Relaxed surfaces of Te4AsSb4 (P-3m1)

Miller indices refer to the conventional cell with roughly a = 4.4 Å, c = 16.4 Å. A slab's termination, or an adsorbate's site, needn't be the most stable one. Unless it was free, the lattice is the bulk crystal's, which may come from another functional.

A (0001) slab (1 As, 4 Sb and 4 Te atoms), relaxed in r2SCAN+rVV10 with the first 3 atoms held:
9
Lattice="4.3557 0 0 -2.1778 3.7721 0 0 0 28.4212" pbc="T T F"
Sb 0 2.515 12.678
Te 2.178 1.257 14.573
As 0 0 16.147
Sb 0 2.515 7.1
Sb 2.178 1.257 8.606
Te 0 0 11.033
Te 0 2.515 17.719
Sb 2.178 1.257 19.637
Te 0 0 21.251

A (0001) slab (2 As, 8 Sb and 8 Te atoms), relaxed in r2SCAN+rVV10:
18
Lattice="4.3557 0 0 0 7.5443 0 0 0 30.7872" pbc="T T F"
As 0 0.035 7.43
Te 0 2.422 8.53
Te 2.178 6.39 8.562
Sb 2.178 1.358 10.432
Sb 0 5.173 10.682
Te 0 0.081 12.206
Te 2.178 3.817 12.177
Sb 2.178 6.277 14.633
Sb 0 2.524 14.65
Sb 2.178 1.248 16.137
Sb 0 5.039 16.154
Te 2.178 3.692 18.581
Te 0 7.5 18.61
Sb 2.178 6.144 20.105
Sb 0 2.415 20.355
Te 0 4.927 22.225
Te 2.178 1.35 22.257
As 2.178 3.737 23.357

A (01-13) slab (8 As, 32 Sb and 32 Te atoms), relaxed in r2SCAN+rVV10 with the first 18 atoms held:
72
Lattice="8.7114 0 0 -2.1778 20.0137 0 0 0 26.7597" pbc="T T F"
Te 0 13.646 13.301
Te 4.356 13.646 13.301
Sb 0 9.03 13.417
Sb 4.356 9.03 13.417
Sb 2.178 15.73 13.397
Sb 6.534 15.73 13.397
Te 0 18.004 13.362
Te 4.356 18.004 13.362
As 0 0 13.51
As 4.356 0 13.51
Sb 0 4.284 13.622
Sb 4.356 4.284 13.622
Sb 2.178 10.984 13.602
Sb 6.534 10.984 13.602
Te 2.178 2.009 13.657
Te 6.534 2.009 13.657
Te 2.178 6.367 13.718
Te 6.534 6.367 13.718
As 3.664 13.045 6.643
Te 1.27 13.949 6.85
As 5.431 14.858 6.957
Te 2.161 1.846 7.293
Te 6.497 2.014 7.385
Sb -1.997 19.702 7.434
Sb 2.066 19.942 7.427
Sb 0.003 4.97 7.501
Sb 4.338 4.952 7.521
Te 4.367 17.158 7.504
Sb 2.178 6.914 7.563
Sb 6.519 6.886 7.57
Te 0.001 17.587 7.594
Te 6.693 11.478 9.137
Sb 4.581 13.397 9.111
Sb 0.215 13.294 9.461
Sb 6.554 2.17 10.181
As 4.435 17.419 10.195
Te 0.024 4.268 10.295
Te 4.352 4.291 10.338
Te 2.201 11.526 10.252
As 0.073 17.677 10.293
Te -2.127 19.847 10.341
Te 2.173 19.867 10.336
Sb 2.182 7.114 10.405
Sb 6.55 7.059 10.421
Te 2.216 15.788 10.432
Sb 2.198 2.086 10.472
Sb 4.397 9 10.514
Sb 0.015 9.051 10.519
Te 6.632 15.775 10.462
Sb 0.012 13.222 16.171
Sb 4.341 13.211 16.155
Sb 2.169 11.281 16.449
Sb 6.533 11.263 16.398
Te 0.027 0.137 16.53
Te 4.277 0.123 16.533
Te -0.017 4.092 16.537
Sb 4.344 17.721 16.459
As 6.526 2.389 16.627
Te 4.366 4.09 16.585
Sb 6.524 6.58 16.634
Sb 2.176 6.703 16.618
Te 2.203 15.765 16.613
As 2.155 1.875 16.677
Te 6.492 15.79 16.666
Sb -0.004 17.761 16.658
Te -0.009 8.516 16.933
Te 4.366 8.523 16.929
Te 6.587 2.431 19.332
Sb 8.451 0.271 19.476
Te 0.086 17.867 19.509
Sb 2.054 19.964 19.471
Te 4.299 18.206 19.592

A (01-12) slab (8 As, 32 Sb and 32 Te atoms), relaxed in r2SCAN+rVV10 with the first 30 atoms held:
72
Lattice="8.7114 0 0 0 18.1495 0 0 0 28.0032" pbc="T T F"
Sb 2.178 5.769 11.416
Sb 6.534 5.769 11.416
Te 0 7.805 11.868
Te 4.356 7.805 11.868
Sb 2.178 10.48 12.028
Sb 6.534 10.48 12.028
Sb 0 12.374 12.545
Sb 4.356 12.374 12.545
Te 2.178 15.048 12.705
Te 6.534 15.048 12.705
Sb 0 17.084 13.157
Sb 4.356 17.084 13.157
Te 2.178 1.182 13.512
Te 6.534 1.182 13.512
As 0 3.136 14.002
As 4.356 3.136 14.002
Te 2.178 5.09 14.491
Te 6.534 5.09 14.491
Sb 0 7.337 14.847
Sb 4.356 7.337 14.847
Te 2.178 9.373 15.298
Te 6.534 9.373 15.298
Sb 0 12.048 15.458
Sb 4.356 12.048 15.458
Sb 2.178 13.941 15.976
Sb 6.534 13.941 15.976
Te 0 16.616 16.136
Te 4.356 16.616 16.136
Sb 2.178 0.503 16.587
Sb 6.534 0.503 16.587
As 0 0.351 7.288
Te 2.045 1.891 7.654
Te 6.667 1.891 7.654
Sb 0 4.146 7.977
Sb 4.356 4.463 8.025
Te 2.186 6.244 8.409
Te 6.526 6.244 8.409
Sb 0 8.933 8.742
Sb 4.356 8.888 8.828
Te 4.356 13.526 9.149
Sb 2.174 10.747 9.181
Sb 6.537 10.747 9.181
Te 0 13.553 9.153
Sb 2.19 15.322 9.774
Sb 6.522 15.322 9.774
Te 4.356 17.834 10.063
Te 0 17.796 10.152
As 2.203 1.436 10.492
As 6.508 1.436 10.492
Te 0 3.555 10.942
Te 4.356 3.563 10.914
Te 0 2.709 17.089
Te 4.356 2.717 17.062
As 2.153 4.836 17.511
As 6.559 4.836 17.511
Te 0 6.588 17.94
Te 4.356 6.625 17.851
Sb 2.166 9.1 18.229
Sb 6.545 9.1 18.229
Sb 2.182 13.674 18.822
Sb 6.53 13.674 18.822
Te 0 10.896 18.854
Te 4.356 10.868 18.851
Sb 0 15.534 19.175
Sb 4.356 15.488 19.261
Te 2.17 0.028 19.594
Te 6.541 0.028 19.594
Sb 0 1.809 19.979
Sb 4.356 2.126 20.026
Te 2.311 4.381 20.35
Te 6.4 4.381 20.35
As 4.356 5.921 20.716
